Relaxed crystal structures

YZrAs2 (R-3m), relaxed in r2SCAN:
{"group": "R-3m", "cell": {"a": 3.961, "c": 19.627}, "sites": [["Y", "3a", 0, 0, 0], ["Zr", "3b", 0, 0, 0.5], ["As", "6c", 0, 0, 0.2454]]}

ZrNb2Bi (P4/nmm), relaxed in r2SCAN:
{"group": "P4/nmm", "origin": 2, "cell": {"a": 3.424, "c": 15.588}, "sites": [["Nb", "2c", 0.25, 0.25, 0.0538], ["Nb", "2c", 0.25, 0.25, 0.8497], ["Zr", "2c", 0.25, 0.25, 0.2586], ["Bi", "2c", 0.25, 0.25, 0.608]]}

KZrO2 (R-3m), relaxed in r2SCAN:
{"group": "R-3m", "cell": {"a": 3.232, "c": 18.747}, "sites": [["K", "3a", 0, 0, 0], ["Zr", "3b", 0, 0, 0.5], ["O", "6c", 0, 0, 0.2308]]}

ThZrAs2 (R-3m), relaxed in r2SCAN:
{"group": "R-3m", "cell": {"a": 4.068, "c": 19.733}, "sites": [["Th", "3a", 0, 0, 0], ["Zr", "3b", 0, 0, 0.5], ["As", "6c", 0, 0, 0.242]]}

LaZrAs2 (R-3m), relaxed in r2SCAN:
{"group": "R-3m", "cell": {"a": 4.066, "c": 20.396}, "sites": [["La", "3a", 0, 0, 0], ["Zr", "3b", 0, 0, 0.5], ["As", "6c", 0, 0, 0.2401]]}

ZrTa2Tl (P4/nmm), relaxed in r2SCAN:
{"group": "P4/nmm", "origin": 2, "cell": {"a": 3.27, "c": 16.079}, "sites": [["Ta", "2c", 0.25, 0.25, 0.0525], ["Ta", "2c", 0.25, 0.25, 0.8452], ["Zr", "2c", 0.25, 0.25, 0.2719], ["Tl", "2c", 0.25, 0.25, 0.579]]}

CeZrAs2 (R-3m), relaxed in r2SCAN:
{"group": "R-3m", "cell": {"a": 4.033, "c": 20.106}, "sites": [["Ce", "3a", 0, 0, 0], ["Zr", "3b", 0, 0, 0.5], ["As", "6c", 0, 0, 0.2419]]}

YZrAs2 (R-3m), relaxed in PBEsol:
{"group": "R-3m", "cell": {"a": 3.915, "c": 19.414}, "sites": [["Y", "3a", 0, 0, 0], ["Zr", "3b", 0, 0, 0.5], ["As", "6c", 0, 0, 0.2455]]}

YZrAs2 (P63/mmc), relaxed in r2SCAN:
{"group": "P6_3/mmc", "cell": {"a": 3.98, "c": 26.262}, "sites": [["Y", "4f", "1/3", "2/3", 0.0646], ["Zr", "4e", 0, 0, 0.1888], ["As", "2a", 0, 0, 0], ["As", "4f", "1/3", "2/3", 0.6311], ["As", "2c", "1/3", "2/3", 0.25]]}

YZrAs2 (Fd-3m), relaxed in r2SCAN:
{"group": "Fd-3m", "origin": 2, "cell": {"a": 11.247}, "sites": [["Y", "16c", 0, 0, 0], ["Zr", "16d", 0.5, 0.5, 0.5], ["As", "32e", 0.2547, 0.2547, 0.2547]]}
